Relaxed structures from a DFT study of the reaction Ge2H6(g) → GeH3* + GeH3* (dissociative adsorption) at the two atoms of one dimer (bare Si and bare Si) on otherwise H-covered Si0.25Ge0.75(001)-2×1

They can include metastable forms and reference structures, such as a clean host or a free molecule. Learned potentials proposed many of the starting structures, and made any amorphous part.

A slab (Ge83H46Si29), relaxed in r2SCAN+rVV10 with the first 64 atoms held:
158
Lattice="15.8444 0 0 0 15.8444 0 0 0 27.5" pbc="T T F"
H 1.981 0.81 6
H 5.942 0.81 6
H 9.903 0.81 6
H 13.864 0.81 6
H 1.981 3.152 6
H 5.942 3.152 6
H 9.903 3.152 6
H 13.864 3.152 6
H 1.981 4.771 6
H 5.942 4.809 6.032
H 9.903 4.771 6
H 13.864 4.771 6
H 1.981 7.113 6
H 5.942 7.075 6.032
H 9.903 7.113 6
H 13.864 7.113 6
H 1.981 8.732 6
H 5.942 8.732 6
H 9.903 8.732 6
H 13.864 8.77 6.032
H 13.864 11.036 6.032
H 1.981 11.074 6
H 5.942 11.074 6
H 9.903 11.074 6
H 1.981 12.731 6.032
H 5.942 12.731 6.032
H 9.903 12.693 6
H 13.864 12.693 6
H 1.981 14.997 6.032
H 5.942 14.997 6.032
H 9.903 15.035 6
H 13.864 15.035 6
Ge 1.981 1.981 7
Ge 5.942 1.981 7
Ge 9.903 1.981 7
Ge 13.864 1.981 7
Ge 1.981 5.942 7
Si 5.942 5.942 7
Ge 9.903 5.942 7
Ge 13.864 5.942 7
Ge 1.981 9.903 7
Ge 5.942 9.903 7
Ge 9.903 9.903 7
Si 13.864 9.903 7
Si 1.981 13.864 7
Si 5.942 13.864 7
Ge 9.903 13.864 7
Ge 13.864 13.864 7
Ge 0 1.981 8.401
Ge 3.961 1.981 8.401
Si 7.922 1.981 8.401
Ge 11.883 1.981 8.401
Ge 0 5.942 8.401
Si 3.961 5.942 8.401
Ge 7.922 5.942 8.401
Ge 11.883 5.942 8.401
Ge 0 9.903 8.401
Ge 3.961 9.903 8.401
Ge 7.922 9.903 8.401
Si 11.883 9.903 8.401
Ge 0 13.864 8.401
Ge 3.961 13.864 8.401
Si 7.922 13.864 8.401
Ge 11.883 13.864 8.401
Si 7.892 0 9.721
Si 11.916 11.86 9.739
Ge 3.961 0 9.817
Ge 11.941 0 9.824
Si 15.816 0.003 9.79
Ge 7.877 3.932 9.781
Ge 3.991 3.991 9.782
Ge 11.914 3.963 9.818
Ge 15.797 3.962 9.814
Ge 0.001 7.923 9.823
Ge 3.966 7.894 9.795
Ge 7.904 7.921 9.818
Ge 11.924 7.948 9.792
Ge 3.949 11.88 9.819
Ge 7.897 11.912 9.783
Si 15.835 11.879 9.776
Ge 1.98 3.974 11.118
Ge 9.879 3.957 11.117
Si 1.991 7.951 11.125
Si 1.934 11.857 11.095
Ge 9.944 11.889 11.09
Si 1.938 15.83 11.075
Ge 9.86 15.812 11.082
Si 13.911 0.027 11.245
Ge 9.921 7.96 11.16
Ge 13.865 11.881 11.198
Ge 5.979 15.839 11.245
Ge 13.858 3.938 11.335
Ge 5.937 3.956 11.294
Ge 5.939 7.914 11.283
Ge 13.876 7.919 11.296
Ge 5.937 11.897 11.28
Ge 1.98 1.94 12.434
Si 1.979 9.911 12.406
Ge 1.986 13.851 12.406
Si 9.883 13.855 12.427
Ge 9.883 1.957 12.459
Ge 9.94 5.942 12.506
Ge 1.972 5.986 12.468
Si 9.93 9.944 12.46
Ge 13.865 13.891 12.648
Si 13.868 1.928 12.688
Ge 5.915 1.964 12.746
Ge 5.944 9.902 12.722
Ge 13.854 9.925 12.725
Ge 5.95 5.943 12.756
Ge 13.89 5.947 12.79
Ge 5.962 13.873 12.752
Si 3.834 13.878 13.943
Ge 11.75 13.871 13.925
Ge 8.028 1.936 14.047
Ge 0.078 1.975 13.973
Si 3.814 1.951 13.971
Ge 11.803 1.956 13.968
Ge 3.843 5.94 14.039
Si 0.142 5.975 14.01
Ge 0.148 9.874 13.96
Ge 3.812 9.915 13.961
Ge 11.74 9.855 14.022
Ge 8.06 9.973 14.005
Ge 0.107 13.855 13.977
Si 8.088 13.853 13.955
Ge 8.031 5.911 14.102
Ge 11.79 6.021 14.104
Si 9.039 7.945 14.807
Ge 3.208 3.902 15.232
Ge 0.715 3.984 15.222
Si 0.727 7.909 15.216
Ge 0.753 11.871 15.24
Ge 3.239 11.934 15.211
Ge 11.143 11.898 15.23
Si 8.702 11.95 15.212
Ge 0.74 15.841 15.25
Ge 3.234 15.829 15.206
Si 8.674 15.775 15.205
Ge 11.12 15.827 15.236
Ge 8.735 3.905 15.33
Ge 11.227 3.945 15.273
Ge 3.17 7.943 15.272
Si 11.242 7.958 15.46
H 0.175 7.951 16.601
H 3.811 11.923 16.637
H 8.139 11.948 16.593
H 8.145 15.719 16.6
H 3.795 15.81 16.636
H 3.736 3.872 16.676
H 11.751 3.863 16.717
H 0.177 3.964 16.662
H 3.709 8.007 16.71
H 0.211 11.854 16.679
H 11.675 11.962 16.67
H 0.218 15.831 16.697
H 11.667 15.793 16.672
H 8.199 3.928 16.771

A slab (Ge85H52Si29), relaxed in r2SCAN+rVV10 with the first 64 atoms held:
166
Lattice="15.8444 0 0 0 15.8444 0 0 0 27.5" pbc="T T F"
H 1.981 0.81 6
H 5.942 0.81 6
H 9.903 0.81 6
H 13.864 0.81 6
H 1.981 3.152 6
H 5.942 3.152 6
H 9.903 3.152 6
H 13.864 3.152 6
H 1.981 4.771 6
H 5.942 4.809 6.032
H 9.903 4.771 6
H 13.864 4.771 6
H 1.981 7.113 6
H 5.942 7.075 6.032
H 9.903 7.113 6
H 13.864 7.113 6
H 1.981 8.732 6
H 5.942 8.732 6
H 9.903 8.732 6
H 13.864 8.77 6.032
H 13.864 11.036 6.032
H 1.981 11.074 6
H 5.942 11.074 6
H 9.903 11.074 6
H 1.981 12.731 6.032
H 5.942 12.731 6.032
H 9.903 12.693 6
H 13.864 12.693 6
H 1.981 14.997 6.032
H 5.942 14.997 6.032
H 9.903 15.035 6
H 13.864 15.035 6
Ge 1.981 1.981 7
Ge 5.942 1.981 7
Ge 9.903 1.981 7
Ge 13.864 1.981 7
Ge 1.981 5.942 7
Si 5.942 5.942 7
Ge 9.903 5.942 7
Ge 13.864 5.942 7
Ge 1.981 9.903 7
Ge 5.942 9.903 7
Ge 9.903 9.903 7
Si 13.864 9.903 7
Si 1.981 13.864 7
Si 5.942 13.864 7
Ge 9.903 13.864 7
Ge 13.864 13.864 7
Ge 0 1.981 8.401
Ge 3.961 1.981 8.401
Si 7.922 1.981 8.401
Ge 11.883 1.981 8.401
Ge 0 5.942 8.401
Si 3.961 5.942 8.401
Ge 7.922 5.942 8.401
Ge 11.883 5.942 8.401
Ge 0 9.903 8.401
Ge 3.961 9.903 8.401
Ge 7.922 9.903 8.401
Si 11.883 9.903 8.401
Ge 0 13.864 8.401
Ge 3.961 13.864 8.401
Si 7.922 13.864 8.401
Ge 11.883 13.864 8.401
Si 7.892 0 9.721
Si 11.921 11.861 9.738
Ge 3.96 0 9.817
Ge 11.94 -0.001 9.824
Si 15.814 0.003 9.79
Ge 7.881 3.934 9.786
Ge 3.994 3.992 9.783
Ge 11.915 3.963 9.819
Ge 15.796 3.963 9.815
Ge 0.002 7.923 9.822
Ge 3.965 7.894 9.794
Ge 7.902 7.921 9.813
Ge 11.927 7.947 9.786
Ge 3.951 11.879 9.82
Ge 7.901 11.911 9.786
Si 15.836 11.878 9.777
Ge 1.981 3.973 11.118
Ge 9.884 3.96 11.127
Si 1.992 7.95 11.126
Ge 9.921 7.957 11.143
Si 1.936 11.856 11.095
Ge 9.951 11.894 11.092
Si 1.937 15.827 11.075
Ge 9.859 15.813 11.083
Si 13.909 0.025 11.245
Ge 13.865 11.879 11.199
Ge 5.978 15.84 11.246
Ge 13.856 3.94 11.337
Ge 5.939 3.959 11.3
Ge 5.936 7.912 11.28
Ge 13.877 7.919 11.291
Ge 5.939 11.895 11.283
Ge 1.978 1.938 12.433
Si 1.98 9.909 12.408
Si 9.953 9.937 12.439
Ge 1.986 13.85 12.408
Si 9.884 13.857 12.433
Ge 9.884 1.956 12.464
Ge 1.969 5.984 12.471
Ge 9.952 5.953 12.5
Ge 13.862 13.89 12.648
Si 13.863 1.926 12.685
Ge 5.916 1.965 12.748
Ge 5.953 9.896 12.722
Ge 13.845 9.921 12.724
Ge 5.955 5.949 12.765
Ge 13.875 5.953 12.788
Ge 5.963 13.874 12.752
Si 3.835 13.878 13.945
Ge 11.75 13.866 13.932
Si 3.811 1.947 13.969
Ge 0.072 1.97 13.968
Ge 11.804 1.96 13.972
Ge 3.842 5.934 14.047
Si 0.13 5.974 14.003
Ge 11.737 9.812 14.028
Ge 0.141 9.874 13.954
Ge 3.817 9.914 13.961
Ge 8.095 9.956 13.96
Ge 0.105 13.853 13.977
Si 8.087 13.853 13.959
Ge 8.028 1.941 14.051
Ge 8.059 5.943 14.079
Ge 11.781 6.064 14.111
Si 9.016 7.965 14.958
Ge 3.188 3.893 15.231
Ge 0.697 3.981 15.214
Si 0.71 7.908 15.21
Ge 0.75 11.867 15.24
Ge 3.238 11.932 15.212
Si 8.702 11.932 15.19
Ge 11.145 11.876 15.215
Ge 0.736 15.84 15.249
Ge 3.231 15.827 15.207
Si 8.676 15.777 15.209
Ge 11.123 15.827 15.239
Ge 8.74 3.927 15.311
Ge 11.233 3.967 15.257
Ge 3.15 7.942 15.264
Si 11.31 7.965 15.577
H 6.176 9.266 16.528
H 5.744 5.521 16.606
H 0.169 7.95 16.601
H 8.325 8.036 16.628
H 3.811 11.919 16.64
H 8.133 11.909 16.572
H 8.148 15.721 16.605
H 3.791 15.811 16.639
H 3.699 3.848 16.682
H 11.744 3.876 16.707
H 0.161 3.96 16.655
H 3.668 8.014 16.714
H 0.213 11.849 16.68
H 11.663 11.943 16.661
H 0.215 15.832 16.697
H 11.664 15.795 16.678
H 8.216 3.938 16.76
Ge 6.984 8.363 17.45
Ge 6.015 6.218 17.929
H 7.524 9.148 18.64
H 4.72 6.43 18.699
H 7.005 5.424 18.767

A slab (Ge85H52Si29), relaxed in r2SCAN+rVV10 with the first 64 atoms held:
166
Lattice="15.8444 0 0 0 15.8444 0 0 0 27.5" pbc="T T F"
H 1.981 0.81 6
H 5.942 0.81 6
H 9.903 0.81 6
H 13.864 0.81 6
H 1.981 3.152 6
H 5.942 3.152 6
H 9.903 3.152 6
H 13.864 3.152 6
H 1.981 4.771 6
H 5.942 4.809 6.032
H 9.903 4.771 6
H 13.864 4.771 6
H 1.981 7.113 6
H 5.942 7.075 6.032
H 9.903 7.113 6
H 13.864 7.113 6
H 1.981 8.732 6
H 5.942 8.732 6
H 9.903 8.732 6
H 13.864 8.77 6.032
H 13.864 11.036 6.032
H 1.981 11.074 6
H 5.942 11.074 6
H 9.903 11.074 6
H 1.981 12.731 6.032
H 5.942 12.731 6.032
H 9.903 12.693 6
H 13.864 12.693 6
H 1.981 14.997 6.032
H 5.942 14.997 6.032
H 9.903 15.035 6
H 13.864 15.035 6
Ge 1.981 1.981 7
Ge 5.942 1.981 7
Ge 9.903 1.981 7
Ge 13.864 1.981 7
Ge 1.981 5.942 7
Si 5.942 5.942 7
Ge 9.903 5.942 7
Ge 13.864 5.942 7
Ge 1.981 9.903 7
Ge 5.942 9.903 7
Ge 9.903 9.903 7
Si 13.864 9.903 7
Si 1.981 13.864 7
Si 5.942 13.864 7
Ge 9.903 13.864 7
Ge 13.864 13.864 7
Ge 0 1.981 8.401
Ge 3.961 1.981 8.401
Si 7.922 1.981 8.401
Ge 11.883 1.981 8.401
Ge 0 5.942 8.401
Si 3.961 5.942 8.401
Ge 7.922 5.942 8.401
Ge 11.883 5.942 8.401
Ge 0 9.903 8.401
Ge 3.961 9.903 8.401
Ge 7.922 9.903 8.401
Si 11.883 9.903 8.401
Ge 0 13.864 8.401
Ge 3.961 13.864 8.401
Si 7.922 13.864 8.401
Ge 11.883 13.864 8.401
Si 7.892 0 9.72
Si 11.919 11.86 9.74
Ge 3.959 0 9.817
Ge 11.942 -0.001 9.824
Si 15.815 0.003 9.79
Ge 7.882 3.934 9.785
Ge 3.993 3.992 9.782
Ge 11.92 3.962 9.818
Ge 15.797 3.963 9.816
Ge 0.001 7.923 9.823
Ge 3.963 7.894 9.793
Ge 7.903 7.921 9.812
Ge 11.927 7.948 9.787
Ge 3.948 11.88 9.819
Ge 7.9 11.91 9.786
Si 15.834 11.878 9.778
Ge 1.982 3.975 11.12
Ge 9.889 3.955 11.122
Si 1.991 7.951 11.125
Ge 9.92 7.954 11.144
Si 1.934 11.857 11.096
Ge 9.948 11.889 11.095
Si 1.937 15.83 11.076
Ge 9.86 15.809 11.08
Si 13.91 0.027 11.247
Ge 13.864 11.877 11.203
Ge 5.978 15.84 11.243
Ge 13.858 3.943 11.341
Ge 5.939 3.959 11.295
Ge 5.935 7.913 11.276
Ge 13.876 7.918 11.295
Ge 5.937 11.898 11.279
Ge 1.98 1.941 12.435
Si 1.977 9.91 12.408
Si 9.949 9.932 12.446
Ge 1.985 13.852 12.407
Si 9.883 13.856 12.433
Ge 9.885 1.953 12.459
Ge 9.96 5.945 12.495
Ge 1.971 5.988 12.471
Ge 13.862 13.89 12.649
Si 13.867 1.929 12.688
Ge 5.914 1.964 12.742
Ge 5.942 9.899 12.715
Ge 13.843 9.919 12.73
Ge 5.955 5.949 12.757
Ge 13.878 5.953 12.799
Ge 5.961 13.875 12.75
Si 3.834 13.88 13.943
Ge 11.748 13.865 13.933
Ge 8.026 1.938 14.042
Ge 0.077 1.976 13.975
Si 3.815 1.951 13.971
Ge 11.803 1.957 13.97
Ge 3.848 5.941 14.041
Si 0.138 5.978 14.01
Ge 11.732 9.81 14.035
Ge 0.143 9.873 13.96
Ge 3.813 9.916 13.96
Ge 8.077 9.965 13.958
Ge 0.105 13.856 13.978
Si 8.085 13.854 13.957
Ge 8.062 5.939 14.059
Ge 11.778 6.065 14.12
Si 8.988 7.967 14.952
Ge 3.209 3.903 15.232
Ge 0.714 3.986 15.221
Si 0.725 7.911 15.218
Ge 0.751 11.87 15.24
Ge 3.238 11.935 15.21
Si 8.695 11.934 15.193
Ge 11.139 11.876 15.216
Ge 3.234 15.829 15.206
Si 8.673 15.778 15.206
Ge 11.12 15.826 15.238
Ge 8.727 3.924 15.304
Ge 11.225 3.961 15.257
Ge 3.169 7.944 15.271
Ge 0.739 15.841 15.251
Si 11.281 7.967 15.581
H 8.099 8.245 16.492
H 0.179 7.952 16.606
H 3.812 11.923 16.637
H 8.126 11.914 16.574
H 8.143 15.726 16.602
H 3.795 15.81 16.638
H 3.738 3.872 16.677
H 8.181 3.93 16.748
H 11.742 3.856 16.705
H 0.181 3.965 16.664
H 3.71 8.011 16.711
H 0.214 11.854 16.681
H 11.657 11.945 16.663
H 0.219 15.832 16.699
H 11.66 15.796 16.678
H 6.466 6.485 17.058
Ge 7.494 7.396 17.715
H 10.172 5.565 17.837
H 6.8 8.501 18.51
Ge 9.339 6.345 18.835
H 10.161 7.429 19.507
H 8.742 5.41 19.881

A slab (Ge85H52Si29), relaxed in r2SCAN+rVV10 with the first 64 atoms held:
166
Lattice="15.8444 0 0 0 15.8444 0 0 0 27.5" pbc="T T F"
H 1.981 0.81 6
H 5.942 0.81 6
H 9.903 0.81 6
H 13.864 0.81 6
H 1.981 3.152 6
H 5.942 3.152 6
H 9.903 3.152 6
H 13.864 3.152 6
H 1.981 4.771 6
H 5.942 4.809 6.032
H 9.903 4.771 6
H 13.864 4.771 6
H 1.981 7.113 6
H 5.942 7.075 6.032
H 9.903 7.113 6
H 13.864 7.113 6
H 1.981 8.732 6
H 5.942 8.732 6
H 9.903 8.732 6
H 13.864 8.77 6.032
H 13.864 11.036 6.032
H 1.981 11.074 6
H 5.942 11.074 6
H 9.903 11.074 6
H 1.981 12.731 6.032
H 5.942 12.731 6.032
H 9.903 12.693 6
H 13.864 12.693 6
H 1.981 14.997 6.032
H 5.942 14.997 6.032
H 9.903 15.035 6
H 13.864 15.035 6
Ge 1.981 1.981 7
Ge 5.942 1.981 7
Ge 9.903 1.981 7
Ge 13.864 1.981 7
Ge 1.981 5.942 7
Si 5.942 5.942 7
Ge 9.903 5.942 7
Ge 13.864 5.942 7
Ge 1.981 9.903 7
Ge 5.942 9.903 7
Ge 9.903 9.903 7
Si 13.864 9.903 7
Si 1.981 13.864 7
Si 5.942 13.864 7
Ge 9.903 13.864 7
Ge 13.864 13.864 7
Ge 0 1.981 8.401
Ge 3.961 1.981 8.401
Si 7.922 1.981 8.401
Ge 11.883 1.981 8.401
Ge 0 5.942 8.401
Si 3.961 5.942 8.401
Ge 7.922 5.942 8.401
Ge 11.883 5.942 8.401
Ge 0 9.903 8.401
Ge 3.961 9.903 8.401
Ge 7.922 9.903 8.401
Si 11.883 9.903 8.401
Ge 0 13.864 8.401
Ge 3.961 13.864 8.401
Si 7.922 13.864 8.401
Ge 11.883 13.864 8.401
Si 7.892 0.001 9.72
Si 11.918 11.859 9.741
Ge 3.96 0 9.817
Ge 11.942 0 9.824
Si 15.815 0.004 9.79
Ge 7.882 3.933 9.785
Ge 3.992 3.992 9.782
Ge 11.92 3.962 9.818
Ge 15.798 3.962 9.815
Ge 0 7.923 9.822
Ge 3.963 7.895 9.794
Ge 7.902 7.922 9.813
Ge 11.925 7.948 9.788
Ge 3.949 11.879 9.82
Ge 7.9 11.91 9.786
Si 15.835 11.878 9.777
Ge 1.981 3.975 11.119
Ge 9.89 3.954 11.12
Si 1.99 7.951 11.125
Ge 9.918 7.955 11.146
Si 1.934 11.857 11.096
Ge 9.947 11.886 11.098
Si 1.937 15.83 11.076
Ge 9.86 15.812 11.08
Si 13.91 0.029 11.246
Ge 13.865 11.877 11.201
Ge 5.978 15.84 11.244
Ge 13.859 3.941 11.339
Ge 5.938 3.958 11.294
Ge 5.936 7.915 11.277
Ge 13.876 7.919 11.294
Ge 5.938 11.897 11.281
Ge 1.98 1.941 12.435
Si 1.977 9.91 12.407
Ge 1.985 13.852 12.407
Si 9.882 13.857 12.428
Ge 9.888 1.954 12.462
Ge 9.955 5.944 12.492
Ge 1.969 5.987 12.469
Si 9.946 9.929 12.457
Ge 13.865 13.891 12.645
Si 13.866 1.93 12.691
Ge 5.914 1.964 12.743
Ge 5.945 9.9 12.722
Ge 13.845 9.92 12.728
Ge 5.951 5.948 12.753
Ge 13.879 5.952 12.794
Ge 5.961 13.874 12.751
Si 3.834 13.88 13.944
Ge 11.75 13.871 13.922
Ge 8.027 1.938 14.043
Ge 0.077 1.976 13.974
Si 3.815 1.951 13.971
Ge 11.803 1.963 13.977
Ge 3.845 5.941 14.038
Si 0.136 5.977 14.009
Ge 11.738 9.811 14.036
Ge 0.143 9.873 13.959
Ge 3.812 9.915 13.96
Ge 8.076 9.961 13.981
Ge 0.105 13.856 13.978
Si 8.086 13.855 13.956
Ge 8.056 5.93 14.055
Ge 11.779 6.06 14.109
Si 8.976 7.951 14.965
Ge 3.208 3.903 15.231
Ge 0.714 3.986 15.221
Si 0.725 7.909 15.216
Ge 0.75 11.87 15.239
Ge 3.237 11.934 15.21
Si 8.703 11.941 15.198
Ge 11.149 11.885 15.209
Ge 3.234 15.83 15.206
Si 8.674 15.778 15.206
Ge 11.121 15.826 15.238
Ge 8.723 3.924 15.306
Ge 11.22 3.969 15.262
Ge 3.169 7.942 15.269
Ge 0.739 15.842 15.25
Si 11.283 7.957 15.564
H 8.072 8.104 16.485
H 0.18 7.951 16.604
H 3.809 11.923 16.638
H 8.136 11.937 16.581
H 11.683 11.973 16.649
H 8.144 15.723 16.601
H 3.794 15.81 16.638
H 3.737 3.874 16.675
H 8.177 3.935 16.747
H 11.731 3.885 16.713
H 0.179 3.965 16.663
H 3.709 8.007 16.709
H 0.212 11.854 16.68
H 0.219 15.831 16.698
H 11.662 15.787 16.677
H 9.08 6.246 17.777
H 10.128 10.363 17.853
Ge 8.447 7.613 17.979
H 7.043 7.464 18.574
Ge 9.834 9.333 18.927
H 11.112 8.712 19.459
H 9.043 9.972 20.065

A slab (Ge85H52Si29), relaxed in r2SCAN+rVV10 with the first 64 atoms held:
166
Lattice="15.8444 0 0 0 15.8444 0 0 0 27.5" pbc="T T F"
H 1.981 0.81 6
H 5.942 0.81 6
H 9.903 0.81 6
H 13.864 0.81 6
H 1.981 3.152 6
H 5.942 3.152 6
H 9.903 3.152 6
H 13.864 3.152 6
H 1.981 4.771 6
H 5.942 4.809 6.032
H 9.903 4.771 6
H 13.864 4.771 6
H 1.981 7.113 6
H 5.942 7.075 6.032
H 9.903 7.113 6
H 13.864 7.113 6
H 1.981 8.732 6
H 5.942 8.732 6
H 9.903 8.732 6
H 13.864 8.77 6.032
H 13.864 11.036 6.032
H 1.981 11.074 6
H 5.942 11.074 6
H 9.903 11.074 6
H 1.981 12.731 6.032
H 5.942 12.731 6.032
H 9.903 12.693 6
H 13.864 12.693 6
H 1.981 14.997 6.032
H 5.942 14.997 6.032
H 9.903 15.035 6
H 13.864 15.035 6
Ge 1.981 1.981 7
Ge 5.942 1.981 7
Ge 9.903 1.981 7
Ge 13.864 1.981 7
Ge 1.981 5.942 7
Si 5.942 5.942 7
Ge 9.903 5.942 7
Ge 13.864 5.942 7
Ge 1.981 9.903 7
Ge 5.942 9.903 7
Ge 9.903 9.903 7
Si 13.864 9.903 7
Si 1.981 13.864 7
Si 5.942 13.864 7
Ge 9.903 13.864 7
Ge 13.864 13.864 7
Ge 0 1.981 8.401
Ge 3.961 1.981 8.401
Si 7.922 1.981 8.401
Ge 11.883 1.981 8.401
Ge 0 5.942 8.401
Si 3.961 5.942 8.401
Ge 7.922 5.942 8.401
Ge 11.883 5.942 8.401
Ge 0 9.903 8.401
Ge 3.961 9.903 8.401
Ge 7.922 9.903 8.401
Si 11.883 9.903 8.401
Ge 0 13.864 8.401
Ge 3.961 13.864 8.401
Si 7.922 13.864 8.401
Ge 11.883 13.864 8.401
Si 7.89 0 9.721
Si 11.917 11.859 9.741
Ge 3.958 0 9.816
Ge 11.94 0 9.826
Si 15.813 0.003 9.792
Ge 7.884 3.934 9.788
Ge 3.996 3.992 9.783
Ge 11.921 3.962 9.817
Ge 15.805 3.961 9.812
Ge 0.004 7.923 9.821
Ge 3.964 7.894 9.794
Ge 7.894 7.922 9.812
Ge 11.92 7.948 9.786
Ge 3.952 11.879 9.821
Ge 7.899 11.91 9.788
Si 15.84 11.879 9.775
Ge 1.985 3.975 11.12
Ge 9.893 3.956 11.124
Si 1.992 7.952 11.127
Ge 9.912 7.956 11.139
Si 1.937 11.857 11.096
Ge 9.947 11.885 11.1
Si 1.936 15.83 11.076
Ge 9.857 15.811 11.084
Ge 13.868 11.886 11.193
Ge 5.976 15.841 11.244
Si 13.907 0.027 11.25
Ge 13.865 3.931 11.329
Ge 5.94 3.962 11.299
Ge 5.931 7.915 11.284
Ge 13.874 7.919 11.285
Ge 5.938 11.893 11.285
Ge 1.979 1.94 12.436
Si 1.981 9.911 12.409
Ge 1.984 13.852 12.408
Si 9.877 13.855 12.434
Ge 9.88 1.955 12.467
Ge 9.917 5.948 12.486
Ge 1.972 5.987 12.472
Si 9.912 9.927 12.45
Si 13.865 1.929 12.694
Ge 5.913 1.965 12.743
Ge 5.952 9.9 12.729
Ge 13.867 9.926 12.708
Ge 5.959 13.875 12.749
Ge 13.863 13.89 12.653
Ge 5.957 5.949 12.763
Ge 13.899 5.945 12.772
Si 3.833 13.879 13.945
Ge 11.745 13.869 13.932
Ge 0.077 1.975 13.976
Si 3.814 1.952 13.972
Ge 11.798 1.955 13.977
Ge 3.846 5.942 14.041
Si 0.14 5.974 14.013
Ge 0.148 9.875 13.963
Ge 3.816 9.914 13.962
Ge 8.08 9.923 13.991
Ge 11.747 9.892 13.983
Ge 0.106 13.856 13.98
Si 8.079 13.853 13.958
Ge 8.021 1.944 14.051
Ge 8.06 5.972 14.064
Ge 11.787 5.971 14.052
Ge 3.209 3.904 15.233
Ge 0.715 3.983 15.224
Si 0.726 7.909 15.216
Ge 0.753 11.872 15.243
Ge 3.24 11.933 15.213
Si 8.663 11.926 15.194
Ge 11.108 11.898 15.23
Ge 3.234 15.829 15.207
Si 8.665 15.779 15.208
Ge 11.112 15.825 15.244
Ge 8.687 3.946 15.309
Ge 11.183 3.942 15.274
Ge 3.168 7.943 15.272
Si 11.123 7.946 15.251
Si 8.718 7.964 15.254
Ge 0.739 15.841 15.253
H 0.183 7.952 16.605
H 3.81 11.924 16.64
H 8.118 11.938 16.584
H 8.138 15.722 16.604
H 3.794 15.81 16.639
H 3.735 3.872 16.678
H 11.735 3.895 16.709
H 0.175 3.966 16.664
H 3.692 8.008 16.715
H 0.208 11.853 16.681
H 11.66 11.938 16.664
H 0.217 15.831 16.699
H 11.657 15.79 16.681
H 8.172 3.943 16.759
H 13.514 7.913 17.417
H 6.319 8.176 17.392
Ge 7.839 8.037 17.456
Ge 11.989 7.993 17.458
H 8.175 6.76 18.222
H 8.398 9.227 18.231
H 11.591 9.278 18.179
H 11.467 6.807 18.267
